Relaxed surfaces of ZnNaSb (Pbca)

Miller indices refer to the conventional cell with roughly a = 9.3 Å, b = 7.8 Å, c = 7.6 Å. A slab's termination, or an adsorbate's site, needn't be the most stable one. Unless it was free, the lattice is the bulk crystal's, which may come from another functional.

A (001) slab (16 Na, 16 Sb and 16 Zn atoms), relaxed in r2SCAN:
48
Lattice="7.8224 0 0 0 9.3114 0 0 0 29.9743" pbc="T T F"
Na 6.068 5.74 7.543
Na 2.157 8.227 7.543
Sb 3.287 5.782 8.931
Sb 7.199 8.185 8.931
Zn 0.657 1.213 9.179
Zn 4.568 3.443 9.179
Sb 3.286 1.161 9.538
Sb 7.197 3.495 9.538
Zn 0.698 5.938 9.826
Zn 4.609 8.029 9.826
Na 6.104 0.984 11.177
Na 2.193 3.672 11.177
Na 5.613 5.671 11.246
Na 1.702 8.296 11.246
Zn 3.237 1.206 12.512
Zn 7.148 3.45 12.512
Sb 0.667 5.872 12.772
Sb 4.578 8.095 12.772
Sb 0.648 1.219 13.404
Sb 4.559 3.437 13.404
Zn 3.245 5.886 13.698
Zn 7.157 8.081 13.698
Na 5.562 0.961 14.977
Na 1.651 3.695 14.977
Na 6.172 5.617 14.998
Na 2.26 8.35 14.998
Zn 0.666 1.23 16.276
Zn 4.577 3.425 16.276
Sb 3.263 5.875 16.57
Sb 7.174 8.093 16.57
Sb 3.244 1.216 17.202
Sb 7.156 3.439 17.202
Zn 0.675 5.862 17.462
Zn 4.586 8.105 17.462
Na 6.121 1.015 18.728
Na 2.209 3.641 18.728
Na 5.63 5.64 18.797
Na 1.719 8.328 18.797
Zn 3.213 1.282 20.148
Zn 7.124 3.374 20.148
Sb 0.625 5.816 20.437
Sb 4.536 8.151 20.437
Zn 3.254 5.868 20.795
Zn 7.165 8.099 20.795
Sb 0.624 1.127 21.043
Sb 4.535 3.529 21.043
Na 5.665 1.084 22.432
Na 1.754 3.572 22.432

A (001) slab (16 Na, 16 Sb and 16 Zn atoms), relaxed in r2SCAN with the first 18 atoms held:
48
Lattice="7.8224 0 0 0 9.3114 0 0 0 28.6744" pbc="T T F"
Zn 3.248 1.221 12.498
Zn 7.159 3.434 12.498
Sb 0.665 5.886 12.752
Sb 4.576 8.081 12.752
Sb 0.665 1.23 13.434
Sb 4.576 3.426 13.434
Zn 3.248 5.877 13.688
Zn 7.159 8.09 13.688
Na 5.558 0.953 14.988
Na 1.647 3.702 14.988
Na 6.176 5.609 14.986
Na 2.265 8.358 14.986
Zn 0.663 1.221 16.286
Zn 4.574 3.434 16.286
Sb 3.247 5.886 16.54
Sb 7.158 8.081 16.54
Sb 3.247 1.23 17.222
Sb 7.158 3.426 17.222
Na 5.815 1.136 7.432
Na 1.904 3.52 7.432
Na 5.95 5.815 7.44
Na 2.038 8.152 7.44
Sb 3.254 5.827 8.959
Sb 7.165 8.14 8.959
Zn 0.61 1.158 9.235
Sb 3.259 1.152 9.178
Zn 4.521 3.497 9.235
Sb 7.17 3.504 9.178
Zn 0.661 5.905 9.959
Zn 4.573 8.062 9.959
Na 6.076 1.05 11.243
Na 2.165 3.606 11.243
Na 5.6 5.617 11.28
Na 1.689 8.351 11.28
Zn 0.675 5.82 17.593
Zn 4.587 8.147 17.593
Na 5.544 5.431 18.939
Na 1.633 8.537 18.939
Na 5.893 1.37 19.141
Na 1.981 3.286 19.141
Sb 0.582 5.874 20.401
Sb 4.493 8.093 20.401
Zn 3.197 1.163 20.945
Zn 7.109 3.493 20.945
Zn 3.197 5.756 20.879
Zn 7.108 8.211 20.879
Sb 0.57 1.163 21.329
Sb 4.481 3.493 21.329

A (011) slab (16 Na, 16 Sb and 16 Zn atoms), relaxed in r2SCAN:
48
Lattice="9.3114 0 0 0 10.89 0 0 0 26.6479" pbc="T T F"
Na 8.753 2.185 8.184
Sb 5.73 9.965 8.444
Na 3.526 1.755 8.736
Sb 1.137 10.459 8.877
Na 1.209 7.233 9.103
Na 5.596 6.887 9.367
Sb 5.999 3.599 9.462
Zn 3.446 9.446 9.724
Zn 8.172 4.956 9.808
Zn 8.075 9.556 9.828
Zn 6.465 1.072 9.903
Sb 1.302 4.1 9.887
Zn 1.191 1.523 10.868
Sb 8.095 7.194 11.299
Na 3.776 4.455 11.622
Sb 3.435 7.621 11.722
Na 5.784 9.702 11.843
Zn 1.24 6.012 12.007
Zn 5.897 2.519 12.108
Na 0.93 9.475 12.064
Sb 8.063 0.819 12.175
Na 8.446 3.894 12.423
Sb 3.446 1.236 12.519
Zn 5.87 6.797 12.879
Zn 3.441 9.712 13.769
Sb 5.865 4.382 14.129
Na 0.865 1.725 14.225
Zn 3.414 3.1 14.54
Sb 1.248 4.8 14.473
Na 8.381 7.034 14.584
Zn 8.071 10.497 14.641
Na 3.528 6.807 14.804
Sb 5.877 8.888 14.926
Na 5.535 1.164 15.026
Sb 1.216 9.315 15.349
Zn 8.121 4.096 15.78
Zn 2.847 4.547 16.745
Zn 1.14 0.663 16.84
Sb 8.009 1.519 16.761
Zn 1.236 6.953 16.82
Zn 5.866 7.063 16.923
Sb 3.313 2.02 17.186
Na 3.716 9.622 17.281
Na 8.103 9.276 17.545
Sb 8.174 6.049 17.771
Na 5.786 3.863 17.912
Sb 3.581 6.544 18.204
Na 0.558 3.434 18.464

A (100) slab (16 Na, 16 Sb and 16 Zn atoms), relaxed in r2SCAN:
48
Lattice="7.5764 0 0 0 7.8224 0 0 0 31.5364" pbc="T T F"
Na 3.529 5.735 7.361
Na 7.317 5.998 7.361
Sb 5.188 0.596 7.564
Sb 1.4 3.315 7.564
Zn 2.571 1.01 7.91
Zn 6.359 2.902 7.91
Zn 2.387 4.524 9.816
Sb 5.242 4.569 9.777
Sb 1.453 7.165 9.777
Zn 6.175 7.21 9.816
Na 3.882 1.581 10.297
Na 0.094 2.33 10.297
Na 7.534 5.569 12.002
Na 3.746 6.164 12.002
Zn 1.299 0.648 12.337
Zn 5.087 3.263 12.337
Sb 6.033 0.658 12.363
Sb 2.245 3.253 12.363
Zn 1.285 4.584 14.536
Sb 6.034 4.58 14.525
Zn 5.074 7.15 14.536
Sb 2.246 7.153 14.525
Na 0.01 1.642 14.825
Na 3.798 2.269 14.825
Na 3.778 5.553 16.711
Na 7.566 6.181 16.711
Zn 2.503 0.673 17
Sb 5.331 0.669 17.011
Sb 1.543 3.242 17.011
Zn 6.291 3.239 17
Zn 2.489 4.56 19.199
Sb 5.331 4.57 19.174
Sb 1.543 7.164 19.174
Zn 6.277 7.174 19.199
Na 3.83 1.658 19.534
Na 0.042 2.253 19.534
Na 7.482 5.492 21.239
Na 3.694 6.241 21.239
Zn 1.401 0.613 21.72
Zn 5.189 3.298 21.72
Sb 6.123 0.658 21.759
Sb 2.335 3.254 21.759
Zn 1.217 4.921 23.626
Zn 5.005 6.813 23.626
Sb 6.176 4.507 23.972
Sb 2.388 7.226 23.972
Na 0.26 1.824 24.175
Na 4.048 2.087 24.175

A (010) slab (16 Na, 16 Sb and 16 Zn atoms), relaxed in r2SCAN:
48
Lattice="7.5764 0 0 0 9.3114 0 0 0 29.8468" pbc="T T F"
Na 0.112 3.877 7.423
Na 3.676 8.533 7.423
Sb 1.586 1.261 8.309
Sb 2.203 5.916 8.309
Zn 6.617 1.257 8.786
Zn 4.747 5.913 8.786
Zn 2.475 3.464 9.626
Zn 1.313 8.12 9.626
Sb 5.339 3.431 9.655
Sb 6.025 8.087 9.655
Na 3.74 0.99 10.706
Na 0.048 5.645 10.706
Na 0.088 0.822 11.51
Na 3.7 5.478 11.51
Sb 1.56 3.394 12.306
Zn 6.317 3.405 12.259
Sb 2.228 8.049 12.306
Zn 5.048 8.06 12.259
Sb 5.344 1.207 13.606
Sb 6.02 5.863 13.606
Zn 2.5 1.18 13.653
Zn 1.288 5.836 13.653
Na 3.783 3.647 14.652
Na 0.005 8.303 14.652
Na 7.572 3.647 15.195
Na 3.793 8.303 15.195
Sb 1.556 1.207 16.241
Zn 6.289 1.18 16.194
Zn 5.076 5.836 16.194
Sb 2.232 5.863 16.241
Sb 5.349 3.394 17.54
Sb 6.016 8.049 17.54
Zn 2.528 3.405 17.588
Zn 1.26 8.06 17.588
Na 3.877 0.822 18.337
Na 7.488 5.478 18.337
Na 7.528 0.99 19.14
Na 3.837 5.645 19.14
Sb 1.551 3.431 20.192
Zn 6.264 3.464 20.221
Sb 2.237 8.087 20.192
Zn 5.101 8.12 20.221
Zn 2.829 1.257 21.061
Zn 0.959 5.913 21.061
Sb 5.374 1.261 21.538
Sb 5.991 5.916 21.538
Na 3.9 3.877 22.423
Na 7.464 8.533 22.423
